Relaxed structures: amorphous Sb19Ge18Se45Te18

A learned potential made each cell by melting and quenching, and DFT then relaxed it at 0 K.

A cell of the glass, with its volume free (Ge18Sb18Se44Te18), relaxed in r2SCAN+rVV10:
98
Lattice="14.645 0 0 0 14.645 0 0 0 14.645" pbc="T T T"
Sb 9.375 7.315 0.295
Te 6.441 5.356 0.685
Se 11.722 8.402 0.935
Ge 6.867 2.763 0.973
Te 3.887 12.535 1.126
Se 4.819 1.679 1.188
Se 7.918 12.986 1.246
Te 1.086 5.5 1.409
Te 3.231 8.409 2.235
Se 12.194 12.682 2.247
Te 13.219 4.796 2.281
Sb 0.439 8.121 2.4
Te 6.569 9.153 2.463
Se 9.802 6.407 2.699
Sb 10.754 0.132 2.778
Te 1.351 2.277 2.839
Ge 7.8 5.166 2.9
Se 8.212 2.822 2.951
Ge 7.778 11.374 3.002
Ge 3.277 10.855 3.067
Sb 3.492 3.945 3.432
Se 9.851 10.362 3.613
Se 12.539 1.657 3.867
Te 0.84 11.437 3.945
Sb 2.672 0.047 4.03
Te 4.993 1.674 4.672
Se 6.503 5.823 4.742
Ge 13.606 5.54 4.783
Se 6.682 12.522 4.755
Se 0.759 7.022 4.887
Sb 7.667 8.184 4.988
Ge 4.815 11.05 5.02
Se 9.85 13.939 5.109
Se 11.538 6.468 5.516
Sb 13.175 14.495 5.617
Sb 10.733 11.564 5.731
Se 2.937 4.76 5.897
Sb 5.065 8.699 6.25
Te 1.228 0.673 6.352
Se 9.861 3.281 6.507
Se 13.93 3.921 6.489
Ge 1.661 11.438 6.471
Se 3.716 12.626 6.454
Sb 3.819 2.672 7.11
Se 8.728 10.986 7.296
Ge 14.186 8.534 7.403
Se 1.975 9.301 7.352
Sb 11.724 4.822 7.51
Se 0.191 12.584 7.914
Se 8.363 0.065 8.01
Se 12.454 0.832 7.955
Se 6.419 3.411 7.961
Se 8.117 6.698 7.987
Ge 10.194 1.577 8.086
Se 11.209 8.181 8.414
Te 5.8 9.963 8.636
Se 4.042 6.285 8.755
Ge 13.874 10.611 8.942
Se 4.897 0.016 9.002
Ge 6.282 5.598 9.016
Ge 10.174 10.196 9.047
Se 0.235 6.926 9.194
Se 11.791 11.886 9.253
Te 1.628 2.565 9.616
Sb 6.985 1.41 9.818
Sb 3.889 8.509 10.089
Sb 9.57 6.908 10.161
Ge 3.437 0.969 10.628
Te 10.307 2.481 10.555
Se 13.803 14.641 10.877
Se 0.487 10.58 11.012
Ge 0.221 8.252 11.125
Te 8.822 9.469 11.145
Sb 11.235 14.508 11.504
Se 13.404 4.305 11.574
Te 6.928 5.575 11.569
Te 7.69 13.159 11.792
Se 2.608 13.726 11.779
Ge 1.013 3.672 11.911
Se 12.497 8.108 11.898
Se 4.829 2.293 12.016
Se 2.606 5.403 12.191
Te 5.451 7.764 12.406
Ge 0.624 0.08 12.714
Se 1.371 7.284 13.032
Se 11.555 11.589 13.203
Te 10.308 5.074 13.476
Sb 5.714 0.315 13.552
Sb 12.992 5.952 13.561
Se 1.178 2.156 13.731
Ge 12.761 9.612 13.827
Se 7.952 1.599 13.879
Sb 7.565 11.342 13.911
Se 11.535 0.621 14
Se 4.901 10.993 14.033
Se 0.334 9.722 14.468
Ge 12.582 13.231 14.628
Se 0.3 13.295 14.565

A cell of the glass, with its volume free (Ge18Sb20Se46Te18), relaxed in r2SCAN+rVV10:
102
Lattice="14.7965 0 0 0 14.7965 0 0 0 14.7965" pbc="T T T"
Ge 2.917 9.254 0.12
Te 13.205 5.594 0.165
Te 9.947 14.051 0.208
Sb 10.386 5.937 0.279
Se 5.167 9.853 0.515
Se 5.701 5.761 0.723
Sb 0.411 11.69 0.678
Se 5.44 2.018 0.759
Te 13.532 9.384 0.765
Se 1.299 4.084 1.265
Sb 11.214 1.545 1.382
Sb 3.216 1.203 1.909
Se 7.523 11.759 1.852
Se 2.072 10.274 2.077
Se 8.809 2.072 2.332
Se 11.058 11.067 2.339
Sb 0.997 6.357 2.506
Se 7.718 7.919 2.532
Ge 14.214 3.098 2.647
Se 10.967 5.465 2.793
Te 14.561 12.886 3.157
Se 3.391 7.099 3.386
Ge 9.293 12.626 3.41
Sb 6.544 10.06 3.49
Te 3.988 3.383 3.555
Se 11.73 0.162 3.685
Te 4.445 14.088 3.74
Sb 10.314 8.737 3.796
Se 0.716 1.254 3.897
Ge 12.693 11.285 4.106
Sb 8.858 5.064 4.291
Ge 9.766 1.232 4.371
Se 13.044 8.965 4.519
Sb 6.175 1.401 4.573
Se 0.072 4.693 4.625
Ge 1.814 3.041 4.957
Te 8.701 10.615 5.381
Se 8.219 14.565 5.446
Se 1.527 11.157 5.646
Ge 3.544 6.914 5.727
Te 10.36 3.27 5.842
Se 5.256 5.238 6.133
Ge 13.975 13.683 6.124
Se 11.963 12.255 6.159
Te 9.647 6.976 6.301
Sb 2.296 13.566 6.284
Sb 12.536 6.529 6.366
Se 4.743 8.789 6.601
Te 13.231 1.372 6.828
Se 1.604 6.675 6.991
Se 5.91 1.642 7.147
Se 2.124 2.775 7.299
Ge 3.118 10.441 7.257
Se 4.401 12.42 7.423
Ge 4.42 3.441 7.482
Se 13.265 8.295 8.146
Sb 10.162 0.11 8.166
Se 12.848 4.651 8.204
Se 0.306 13.189 8.418
Se 8.769 4.109 8.892
Se 6.737 6.958 8.924
Te 7.937 13.331 8.879
Ge 13.754 0.292 9.074
Sb 2.968 7.374 9.161
Te 9.776 9.737 9.331
Se 2.042 9.8 9.29
Ge 13.405 6.442 9.611
Se 5.911 10.34 9.597
Se 4.655 3.825 9.826
Ge 6.849 4.854 10.028
Te 9.966 2.198 10.104
Se 11.849 14.06 10.072
Se 14.672 2.126 10.28
Se 4.171 13.543 10.673
Te 0.959 6.072 10.776
Sb 7.502 8.644 10.759
Ge 11.226 8.836 11.219
Se 11.769 6.513 11.364
Se 13.254 10.126 11.543
Sb 8.652 13.844 11.532
Sb 4.852 11.291 11.776
Se 0.684 13.605 12.216
Te 6.753 0.977 12.331
Se 7.288 4.834 12.337
Ge 0.433 1.165 12.371
Se 4.855 7.672 12.398
Ge 2.975 14.211 12.596
Se 2.699 1.762 12.854
Ge 12.78 3.74 12.922
Se 1.814 10.067 12.972
Te 7.4 11.753 12.951
Sb 4.825 5.188 13.134
Sb 0.078 7.992 13.295
Se 10.182 9.3 13.357
Ge 12.153 10.582 13.655
Te 10.186 3.399 13.797
Te 12.304 13.187 13.822
Se 13.78 1.746 14.136
Sb 6.72 7.903 14.523
Se 3.78 13.233 14.589
Sb 6.252 14.449 14.703
Se 2.171 6.977 14.772

A cell of the glass, with its volume free (Ge18Sb18Se44Te18), relaxed in r2SCAN+rVV10:
98
Lattice="14.6293 0 0 0 14.6293 0 0 0 14.6293" pbc="T T T"
Se 13.512 5.048 0.04
Se 10.127 12.725 0.228
Ge 12.175 11.568 0.336
Se 11.608 9.272 0.366
Te 2.321 11.029 0.557
Se 3.781 12.936 1.575
Se 0.884 0.628 1.742
Se 7.594 8.282 1.68
Se 13.344 12.363 2.219
Sb 11.909 1.065 2.303
Se 4.428 6.122 2.542
Ge 0.552 10.848 2.497
Se 14.425 8.609 2.616
Se 11.776 3.531 2.827
Se 8.177 4.537 2.773
Se 9.301 0.768 3.035
Se 5.013 2.416 3.041
Se 8.181 11.897 3.111
Ge 2.157 13.846 3.14
Ge 5.826 7.776 3.283
Te 1.017 3.811 3.422
Se 4.707 9.857 3.373
Ge 5.935 4.588 3.981
Sb 11.403 10.709 4.31
Se 1.358 11.959 4.399
Ge 3.146 2.63 4.454
Sb 9.304 3.062 4.484
Ge 6.516 10.894 4.495
Se 13.097 0.44 4.562
Te 9.857 8.275 4.652
Ge 14.271 8.255 4.986
Sb 8.456 13.729 4.997
Se 2.721 0.371 5.137
Sb 13.484 2.895 5.199
Se 12.81 6.386 5.173
Se 5.324 12.783 5.347
Se 6.488 7.092 5.485
Te 6.747 2.033 5.784
Se 1.796 7.691 5.801
Ge 7.683 9.116 5.883
Se 13.324 10.147 6.037
Sb 1.069 5.217 6.214
Te 10.575 12.416 6.356
Te 3.759 4.209 6.487
Ge 11.282 7.507 6.906
Te 0.683 1.696 7.254
Se 9.727 5.514 7.297
Se 4.686 9.633 7.285
Ge 5.184 11.918 7.554
Se 1.471 12.702 7.918
Te 8.126 1.965 8.261
Te 8.603 9.426 8.333
Se 7.263 12.55 8.597
Se 4.361 0.644 8.671
Sb 12.362 0.362 8.756
Ge 3.553 13.044 8.913
Se 0.518 5.624 8.973
Se 6.235 6.443 9.006
Te 12.099 3.248 9.118
Se 12.953 11.558 9.242
Ge 6.611 0.16 9.325
Sb 3.069 5.765 9.303
Sb 8.857 6.663 9.418
Sb 5.774 8.989 9.626
Sb 0.226 2.958 9.726
Te 0.776 9.266 9.956
Ge 0.467 12.529 10.162
Se 10.484 14.186 10.489
Se 14.106 0.278 10.636
Te 3.669 3.457 10.869
Te 3.034 8.069 11.088
Ge 11.699 12.268 11.154
Se 12.49 6.525 11.279
Te 3.657 12.063 11.33
Se 7.96 4.217 11.4
Se 10.033 10.576 11.509
Sb 6.522 11.937 11.693
Te 7.019 0.091 11.89
Sb 13.409 9.031 12.044
Te 11.065 2.753 12.107
Sb 5.842 5.565 12.186
Te 7.355 8.172 12.433
Sb 0.609 5.93 12.956
Te 13.676 12.292 12.993
Ge 11.745 5.152 13.083
Se 0.653 2.144 13.251
Ge 2.724 3.265 13.347
Ge 8.479 4.216 13.778
Se 0.546 8.387 13.833
Sb 2.086 0.054 14.123
Sb 9.338 10.327 14.064
Se 4.155 1.64 14.258
Se 9.64 2.231 14.283
Se 9.914 6.054 14.287
Se 6.293 11.565 14.329
Se 2.703 5.355 14.455
Se 6.313 4.629 14.592
Sb 5.728 8.988 14.605

A cell of the glass, with its volume free (Ge18Sb20Se46Te18), relaxed in r2SCAN+rVV10:
102
Lattice="14.7204 0 0 0 14.7204 0 0 0 14.7204" pbc="T T T"
Se 3.483 8.629 0.151
Te 7.327 0.312 0.338
Se 2.62 5.02 0.293
Sb 4.88 6.416 0.27
Sb 11.581 4.64 0.814
Te 11.046 8.331 0.937
Ge 13.513 7.381 0.96
Sb 12.815 13.699 1.187
Ge 12.601 10.382 1.283
Te 5.834 11.717 1.421
Sb 8.559 10.994 1.549
Te 0.866 13.162 1.465
Sb 3.419 2.123 1.615
Se 0.01 9.333 1.612
Sb 9.472 13.77 1.758
Se 13.736 5.34 2.147
Te 11.137 2.343 2.405
Te 5.821 3.361 2.523
Se 12.154 11.866 3.044
Se 3.672 14.678 3.101
Se 1.88 3.217 3.473
Te 5.45 7.443 3.458
Te 9.373 5.94 3.576
Se 1.727 7.137 3.746
Se 3.256 10.548 3.753
Te 8.94 10.092 4.234
Se 9.403 14.217 4.346
Sb 9.248 3.21 4.404
Se 13.219 0.106 4.539
Se 12.619 8.362 4.542
Se 6.103 13.239 4.582
Sb 4.303 4.397 4.694
Sb 13.161 2.737 4.83
Sb 2.258 0.994 4.991
Sb 1.146 11.594 5.027
Ge 0.054 7.728 5.258
Ge 8.176 12.348 5.252
Sb 7.487 7.152 5.354
Sb 3.551 8.34 5.492
Ge 4.615 11.645 5.48
Se 6.791 4.625 6.153
Se 4.263 2.162 6.266
Se 11.084 3.172 6.313
Sb 11.821 6.671 6.427
Se 11.724 11.715 6.412
Se 14.263 5.773 6.503
Se 2.857 12.918 6.51
Ge 12.583 13.915 6.628
Se 5.459 10.002 6.853
Te 0.954 9.538 6.99
Se 0.104 2.644 7.112
Se 3.51 6.055 7.51
Se 8.043 12.149 7.631
Se 14.492 13.363 7.95
Se 10.89 0.19 7.995
Ge 10.294 12.587 8.105
Ge 5.651 5.329 8.172
Se 12.022 8.531 8.332
Ge 0.4 0.83 8.588
Sb 2.844 3.291 8.564
Te 9.127 7.556 8.783
Se 2.649 0.669 9.281
Se 6.596 7.136 9.309
Se 12.246 4.939 9.374
Se 5.308 3.382 9.522
Se 8.747 3.518 9.458
Se 0.734 7.144 9.481
Ge 13.118 7.1 9.938
Ge 9.994 5.391 10.105
Se 6.67 10.257 10.438
Te 10.797 11.402 10.366
Se 8.398 0.131 10.552
Se 13.886 1.534 10.571
Se 2.861 10.51 10.843
Ge 12.79 13.913 10.834
Te 1.424 4.084 11.286
Ge 9.854 2.039 11.372
Sb 1.528 8.359 11.728
Se 14.231 9.969 11.69
Se 0.369 13.284 11.747
Ge 9.64 13.303 11.811
Ge 4.945 10.906 11.949
Te 4.929 13.498 11.909
Ge 6.645 3.761 12.106
Sb 8.566 9.664 12.092
Sb 1.386 1.118 12.172
Se 4.976 5.999 12.335
Sb 12.317 8.168 12.25
Te 9.865 5.813 12.62
Se 11.359 14.621 12.809
Ge 3.41 4.258 12.871
Se 4.768 2.324 13.081
Te 12.596 3.234 13.35
Se 8.32 12.01 13.322
Se 14.009 6.635 13.461
Sb 1.382 11.865 13.679
Se 3.312 13.681 13.911
Te 8.578 2.617 13.987
Se 7.194 8.486 14.069
Se 12.358 11.825 14.147
Ge 5.356 9.983 14.247
Te 14.551 1.66 14.59

A cell of the glass, with its volume free (Ge18Sb18Se44Te18), relaxed in r2SCAN+rVV10:
98
Lattice="14.5159 0 0 0 14.5159 0 0 0 14.5159" pbc="T T T"
Te 4.172 2.896 0.319
Ge 12.988 14.098 0.338
Sb 2.132 13.078 0.352
Se 9.354 13.196 0.389
Sb 9.14 3.97 0.547
Se 0.318 11.199 0.5
Te 2.48 6.659 0.696
Se 0.683 0.649 0.802
Te 6.993 5.918 0.811
Ge 5.813 11.627 1.012
Te 11.761 1.974 1.081
Se 3.932 10.153 1.297
Ge 5.277 0.779 1.359
Te 10.822 11.353 1.426
Te 0.981 4.708 2.033
Se 13.019 5.584 2.061
Se 7.352 1.521 2.363
Sb 8.421 9.732 2.389
Ge 8.587 14.003 2.474
Ge 0.435 11.112 2.844
Te 10.173 7.047 3.03
Se 3.967 14.313 3.091
Ge 7.629 6.248 3.281
Te 13.167 9.304 3.336
Te 6.899 12.097 3.4
Sb 2.082 6.982 3.478
Se 3.704 3.61 3.649
Te 2.891 10.429 3.637
Se 6.293 8.132 3.912
Te 14.129 13.286 3.972
Se 10.334 14.371 3.952
Se 14.133 2.579 4.083
Ge 12.742 4.495 4.175
Sb 11.656 11.922 4.209
Se 10.451 3.809 4.343
Se 7.155 4.606 4.872
Sb 4.509 1.522 4.99
Sb 4.619 5.598 5.12
Se 9.236 10.108 5.195
Ge 10.671 8.12 5.433
Se 2.153 0.989 5.934
Sb 1.118 3.515 6.045
Se 13.386 5.614 6.112
Ge 10.529 2.395 6.236
Se 8.319 1.45 6.284
Ge 7.306 8.717 6.257
Se 1.267 10.964 6.439
Se 12.168 0.713 6.525
Sb 13.145 8.655 6.519
Sb 3.493 12.521 6.582
Se 2.155 7.183 6.958
Se 4.775 10.314 7.132
Te 9.265 6.932 7.252
Sb 8.835 13.007 7.418
Se 4.057 4.027 7.496
Se 6.231 13.674 7.457
Ge 2.64 9.405 7.575
Te 11.883 10.98 7.665
Se 10.414 3.485 8.399
Se 8.11 10.644 8.43
Ge 8.592 1.928 8.6
Se 0.1 3.17 8.591
Ge 3.59 6.045 8.56
Se 0.032 13.88 8.661
Se 5.481 7.47 8.885
Sb 12.809 1.264 8.988
Ge 10.39 8.988 8.963
Se 12.756 7.55 9.062
Sb 1.942 1.073 9.201
Se 3.174 13.004 9.21
Se 6.742 2.863 9.643
Se 9.254 14.351 9.64
Se 2.054 9.768 9.851
Sb 5.566 13.783 10.001
Se 2.344 5.654 10.511
Sb 13.468 9.584 10.606
Ge 7.913 10.7 10.811
Sb 8.192 4.382 11.265
Ge 5.853 7.488 11.252
Ge 2.268 7.89 11.309
Se 5.758 11.492 11.291
Se 8.047 8.377 11.482
Sb 12.133 4.543 11.642
Te 10.101 11.865 11.68
Sb 1.396 1.029 12.139
Te 4.092 2.019 12.219
Se 5.941 5.316 12.159
Se 12.769 0.236 12.307
Se 1.988 12.989 12.265
Te 11.329 9.574 12.53
Se 4.183 8.501 12.621
Te 0.126 8.041 12.716
Se 14.35 3.902 12.909
Se 8.254 2.539 13.074
Ge 12.447 2.405 13.167
Te 10.47 5.945 13.456
Se 5.636 13.632 14.206
Se 7.191 10.104 14.444

A cell of the glass, with its volume free (Ge18Sb20Se46Te18), relaxed in r2SCAN+rVV10:
102
Lattice="14.7629 0 0 0 14.7629 0 0 0 14.7629" pbc="T T T"
Se 0.238 14.464 0.544
Te 4.978 1.031 0.584
Te 5.378 5.862 0.6
Se 10.958 10.497 0.589
Te 12.635 2.639 0.834
Se 4.092 9.773 0.962
Ge 1.886 12.776 1.045
Te 9.493 6.575 1.348
Te 6.889 12.389 1.43
Ge 11.02 14.202 1.805
Se 9.112 0.869 1.947
Se 13.46 7.86 1.871
Sb 0.36 4.701 2.003
Se 0.961 10.813 2.039
Se 2.069 2.728 2.241
Sb 10.122 3.249 2.211
Ge 13.434 14.102 2.277
Ge 12.298 9.835 2.468
Se 3.639 13.448 2.562
Te 7.579 10.157 2.877
Se 1.983 6.653 3.007
Ge 13.738 11.741 3.003
Sb 4.365 5.043 3.111
Te 6.788 3.19 3.315
Sb 11.564 6.739 3.29
Sb 4.89 9.641 3.426
Se 10.445 12.581 3.441
Se 14.006 0.598 4.178
Se 10.907 9.095 4.216
Se 11.452 2.703 4.463
Te 5.437 7.168 4.747
Sb 2.437 14.162 4.759
Sb 9.227 14.494 4.981
Ge 1.546 6.333 5.366
Se 13.669 11.566 5.374
Se 9.207 5.707 5.704
Sb 6.934 4.376 5.817
Se 14.507 4.807 5.754
Te 4.806 0.443 5.9
Se 1.193 8.583 5.872
Ge 13.334 13.847 5.893
Se 2.563 11.823 5.971
Se 7.587 12.695 6.096
Ge 10.249 3.659 6.269
Sb 1.569 3.076 6.534
Se 3.269 5.084 6.482
Se 8.315 8.819 6.633
Se 12.354 7.499 6.868
Te 8.332 2.104 7.064
Te 11.153 14.546 7.093
Ge 8.563 11.042 7.479
Se 0.075 14.537 7.615
Ge 10.412 8.604 7.735
Sb 4.982 13.065 7.769
Se 10.907 10.946 7.941
Ge 1.351 12.534 7.909
Se 11.734 3.759 8.168
Ge 1.184 8.518 8.342
Ge 11.968 6.045 8.719
Se 3.422 9.403 8.766
Te 14.494 10.749 8.89
Ge 1.007 5.951 9.106
Se 6.325 14.72 9.286
Te 1.215 2.962 9.444
Se 5.666 6.541 9.404
Te 3.963 2.664 9.513
Se 7.366 10.883 9.522
Se 2.902 13.361 9.474
Se 10.111 7.241 9.682
Se 7.354 3.415 10.126
Sb 11.973 13.353 10.299
Ge 3.958 7.795 10.42
Se 13.589 5.959 10.463
Ge 7.53 13.053 10.481
Se 9.535 14.303 10.802
Se 2.152 6.493 11.221
Sb 12.746 8.735 11.238
Te 12.579 1.335 11.316
Sb 9.495 4.104 11.482
Sb 5.631 4.892 11.455
Sb 3.853 0.727 11.667
Sb 1.611 11.306 11.693
Se 11.422 11.184 11.928
Se 14.587 13.257 11.85
Se 4.724 8.812 12.445
Se 6.273 12.602 12.441
Se 1.776 1.82 12.787
Te 7.943 5.947 12.844
Te 6.089 1.865 12.968
Se 11.653 7.252 13.102
Te 0.033 9.348 13.182
Se 8.041 9.214 13.434
Ge 11.408 1.456 13.612
Se 9.317 2.594 13.621
Sb 13.233 11.912 13.735
Sb 8.312 11.801 13.826
Se 3.005 12.402 13.755
Se 10.972 13.854 14.155
Se 0.908 5.106 14.363
Sb 3.359 7.653 14.406
Ge 10.071 8.464 14.409
Sb 3.096 3.233 14.576
